Relaxed surfaces of CdZnSe2 (I-42d)

Miller indices refer to the conventional cell with roughly a = 5.9 Å, c = 11.6 Å. A slab's termination, or an adsorbate's site, needn't be the most stable one. Unless it was free, the lattice is the bulk crystal's, which may come from another functional.

A (110) slab with O added as an adsorbate (4 Cd, 1 O, 8 Se and 4 Zn atoms), relaxed in r2SCAN+rVV10 with the first 8 atoms held:
17
Lattice="7.1437 0 0 -2.2785 6.7705 0 0 0 20.8665" pbc="T T F"
Se -1.114 5.79 5.763
Se 3.678 2.656 5.94
Cd 3.332 0.17 6.572
Zn 5.783 3.576 6.596
Zn 2.547 3.317 7.971
Cd -2.18 6.666 7.985
Se 0.195 2.548 8.093
Se 2.511 5.749 8.362
Se 3.611 2.34 10.034
Cd 5.991 3.361 10.255
Se -0.939 5.997 10.268
Zn 1.442 6.659 10.43
Cd 2.328 3.612 11.887
Zn 7.097 0.064 12.035
O 0.122 3.239 11.966
Se 2.586 6.104 12.48
Se 0.59 2.009 13.278

A (110) slab with O added as an adsorbate (4 Cd, 1 O, 8 Se and 4 Zn atoms), relaxed in r2SCAN+rVV10 with the first 8 atoms held:
17
Lattice="7.1437 0 0 -2.2785 6.7705 0 0 0 20.8665" pbc="T T F"
Se -1.114 5.79 5.763
Se 3.678 2.656 5.94
Cd 3.332 0.17 6.572
Zn 5.783 3.576 6.596
Zn 2.547 3.317 7.971
Cd -2.18 6.666 7.985
Se 0.195 2.548 8.093
Se 2.511 5.749 8.362
Se 3.607 2.367 9.999
Cd -1.111 3.354 10.269
Se -0.9 5.985 10.253
Zn 1.469 6.706 10.4
Zn 7.09 0.057 11.967
Cd 2.395 3.511 12.006
O -0.92 2.982 12.359
Se 2.591 6.07 12.441
Se 0.445 2.124 13.128

A (110) slab with S added as an adsorbate (4 Cd, 1 S, 8 Se and 4 Zn atoms), relaxed in r2SCAN+rVV10 with the first 8 atoms held:
17
Lattice="7.1437 0 0 -2.2785 6.7705 0 0 0 20.8665" pbc="T T F"
Se -1.114 5.79 5.763
Se 3.678 2.656 5.94
Cd 3.332 0.17 6.572
Zn 5.783 3.576 6.596
Zn 2.547 3.317 7.971
Cd -2.18 6.666 7.985
Se 0.195 2.548 8.093
Se 2.511 5.749 8.362
Se 3.627 2.377 10.008
Se -0.963 5.867 10.215
Zn 1.368 6.697 10.299
Cd -1.013 3.202 10.428
Cd 2.226 3.368 11.97
Zn -2.216 6.749 12.052
Se 1.671 6.015 12.601
Se -0.022 2.257 12.657
S 3.724 5.203 13.207

A (110) slab with S added as an adsorbate (4 Cd, 1 S, 8 Se and 4 Zn atoms), relaxed in r2SCAN+rVV10 with the first 8 atoms held:
17
Lattice="7.1437 0 0 -2.2785 6.7705 0 0 0 20.8665" pbc="T T F"
Se -1.114 5.79 5.763
Se 3.678 2.656 5.94
Cd 3.332 0.17 6.572
Zn 5.783 3.576 6.596
Zn 2.547 3.317 7.971
Cd -2.18 6.666 7.985
Se 0.195 2.548 8.093
Se 2.511 5.749 8.362
Se 3.575 2.385 10.044
Se -0.911 5.938 10.236
Cd -1.087 3.257 10.294
Zn 1.445 6.703 10.419
Cd 2.29 3.615 11.963
Zn -2.255 6.73 12.05
Se 2.622 6.154 12.461
S -0.207 3.272 12.648
Se 1.077 1.568 13.475

A (110) slab (4 Cd, 8 Se and 4 Zn atoms), relaxed in r2SCAN+rVV10 with the first 8 atoms held:
16
Lattice="7.1437 0 0 -2.2785 6.7705 0 0 0 20.8665" pbc="T T F"
Se -1.114 5.79 5.763
Se 3.678 2.656 5.94
Cd 3.332 0.17 6.572
Zn 5.783 3.576 6.596
Zn 2.547 3.317 7.971
Cd -2.18 6.666 7.985
Se 0.195 2.548 8.093
Se 2.511 5.749 8.362
Se 3.647 2.363 10.005
Se -0.952 5.936 10.276
Cd -1.044 3.282 10.377
Zn 1.399 6.699 10.394
Zn 6.921 0.204 11.777
Cd 2.191 3.564 11.786
Se 2.536 6.047 12.423
Se 0.025 2.417 12.603
